Relaxed surfaces of Cs2SnF4 (Cmcm)

Miller indices refer to the conventional cell with roughly a = 9.6 Å, b = 12.5 Å, c = 6.1 Å. A slab's termination, or an adsorbate's site, needn't be the most stable one. Unless it was free, the lattice is the bulk crystal's, which may come from another functional.

A (010) slab (8 Cs, 16 F and 4 Sn atoms), relaxed in r2SCAN:
28
Lattice="6.0996 0 0 0 9.5352 0 0 0 26.8403" pbc="T T F"
Sn 4.575 0 8.122
F 4.575 2.108 8.645
F 4.575 7.427 8.645
Cs 1.525 2.525 9.053
Cs 1.525 7.01 9.053
F 3.132 0 9.592
F 6.017 0 9.592
F 0.148 4.768 10.869
F 2.901 4.768 10.869
Cs 4.575 2.192 11.543
Cs 4.575 7.343 11.543
F 1.525 2.604 12.026
F 1.525 6.931 12.026
Sn 1.525 4.768 12.377
Sn 4.575 4.768 14.463
F 4.575 2.604 14.814
F 4.575 6.931 14.814
Cs 1.525 2.192 15.297
Cs 1.525 7.343 15.297
F 3.198 4.768 15.972
F 5.951 4.768 15.972
F 0.082 0 17.249
F 2.967 0 17.249
Cs 4.575 2.525 17.788
Cs 4.575 7.01 17.788
F 1.525 2.108 18.195
F 1.525 7.427 18.195
Sn 1.525 0 18.718

A (130) slab (12 Cs, 24 F and 6 Sn atoms), relaxed in r2SCAN:
42
Lattice="6.0996 0 0 0 15.6103 0 0 0 27.0669" pbc="T T F"
F 4.575 0.096 8.322
Cs 1.525 0.677 8.542
Sn 4.575 13.558 8.555
Cs 4.575 5.646 9.022
F 0.109 3.252 9.507
F 2.941 3.252 9.507
F 1.525 5.723 9.659
F 4.575 11.76 9.795
F 3.13 14.064 9.926
F 6.019 14.064 9.926
Cs 1.525 11.549 10.378
Sn 1.525 3.88 10.833
Cs 4.575 1.156 11.062
F 1.525 1.757 11.388
F 4.575 6.788 12.011
Cs 1.525 7.42 12.35
Cs 4.575 12.823 12.529
Sn 4.575 4.708 12.717
F 0.149 10.22 13.001
F 2.901 10.22 13.001
F 1.525 12.681 13.082
F 4.575 2.929 13.985
F 3.199 5.391 14.066
F 5.95 5.391 14.066
Sn 1.525 10.902 14.35
Cs 1.525 2.787 14.538
Cs 4.575 8.19 14.717
F 1.525 8.823 15.056
F 4.575 13.853 15.679
Cs 1.525 14.454 16.005
Sn 4.575 11.73 16.234
Cs 4.575 4.061 16.689
F 0.08 1.546 17.141
F 2.969 1.546 17.141
F 1.525 3.85 17.272
F 4.575 9.887 17.408
F 3.159 12.358 17.56
F 5.99 12.358 17.56
Cs 1.525 9.964 18.045
Sn 1.525 2.052 18.512
Cs 4.575 14.934 18.525
F 1.525 15.514 18.744

A (001) slab (8 Cs, 16 F and 4 Sn atoms), relaxed in r2SCAN:
28
Lattice="7.8641 0 0 -2.0834 7.5831 0 0 0 28.2896" pbc="T T F"
F 5.171 2.053 8.291
Sn 3.831 3.074 9.435
Cs -0.132 2.847 9.589
Cs 3.001 6.956 9.589
F 2.738 1.208 9.732
F 5.341 4.623 9.732
F 4.897 2.262 10.996
F 0.938 5.28 11.107
Cs 2.843 0.633 12.635
F 0.493 2.905 12.56
Sn 2.086 4.404 12.565
Cs 5.924 4.674 12.635
F 3.11 6.338 12.56
F 0.867 5.334 13.91
F 4.914 2.249 14.379
F 2.671 1.245 15.73
Cs -0.143 2.909 15.654
Sn 3.694 3.179 15.725
F 5.288 4.678 15.73
Cs 2.938 6.95 15.654
F 4.843 2.303 17.183
F 0.883 5.322 17.294
F 0.439 2.96 18.558
F 3.043 6.375 18.558
Cs 2.78 0.627 18.701
Cs 5.913 4.736 18.701
Sn 1.949 4.509 18.854
F 0.61 5.53 19.998

A (110) slab (8 Cs, 16 F and 4 Sn atoms), relaxed in r2SCAN:
28
Lattice="6.0996 0 0 0 7.8641 0 0 0 30.3104" pbc="T T F"
Cs 4.575 2.72 8.343
F 1.525 3.047 8.771
F 0.106 0.833 9.888
F 2.944 0.833 9.888
F 4.575 5.215 10.423
Cs 1.525 5.946 10.405
Sn 1.525 2.045 10.72
Sn 4.575 3.684 11.995
F 1.525 0.5 12.273
Cs 4.575 7.673 12.303
F 3.195 4.9 12.883
F 5.955 4.9 12.883
F 4.575 2.673 13.932
Cs 1.525 2.828 14.523
Cs 4.575 5.036 15.788
F 1.525 5.191 16.379
F 0.145 2.964 17.427
F 2.905 2.964 17.427
Cs 1.525 0.191 18.008
F 4.575 7.364 18.037
Sn 1.525 4.18 18.315
Sn 4.575 5.819 19.591
Cs 4.575 1.918 19.906
F 1.525 2.649 19.888
F 3.156 7.031 20.422
F 5.994 7.031 20.422
F 4.575 4.817 21.54
Cs 1.525 5.145 21.967

A (010) slab (12 Cs, 24 F and 6 Sn atoms), relaxed in r2SCAN with the first 14 atoms held:
42
Lattice="6.0996 0 0 0 9.5352 0 0 0 33.0944" pbc="T T F"
Sn 4.575 4.768 14.444
F 4.575 2.608 14.787
F 4.575 6.927 14.787
Cs 1.525 2.206 15.295
Cs 1.525 7.329 15.295
F 3.195 4.768 15.954
F 5.955 4.768 15.954
F 0.145 0 17.14
F 2.905 0 17.14
Cs 4.575 2.561 17.799
Cs 4.575 6.974 17.799
F 1.525 2.16 18.308
F 1.525 7.375 18.308
Sn 1.525 0 18.65
Sn 4.575 0 8.12
F 4.575 2.11 8.64
F 4.575 7.425 8.64
Cs 1.525 2.524 9.051
Cs 1.525 7.011 9.051
F 3.131 0 9.588
F 6.018 0 9.588
F 0.146 4.768 10.872
F 2.904 4.768 10.872
Cs 4.575 2.192 11.541
Cs 4.575 7.344 11.541
F 1.525 2.603 12.03
F 1.525 6.932 12.03
Sn 1.525 4.768 12.377
Sn 4.575 0 20.717
F 4.575 2.164 21.065
F 4.575 7.371 21.065
Cs 1.525 2.576 21.554
Cs 1.525 6.959 21.554
F 3.196 0 22.223
F 5.954 0 22.223
F 0.082 4.768 23.506
F 2.968 4.768 23.506
Cs 4.575 2.243 24.043
Cs 4.575 7.292 24.043
F 1.525 2.658 24.455
F 1.525 6.877 24.455
Sn 1.525 4.768 24.974
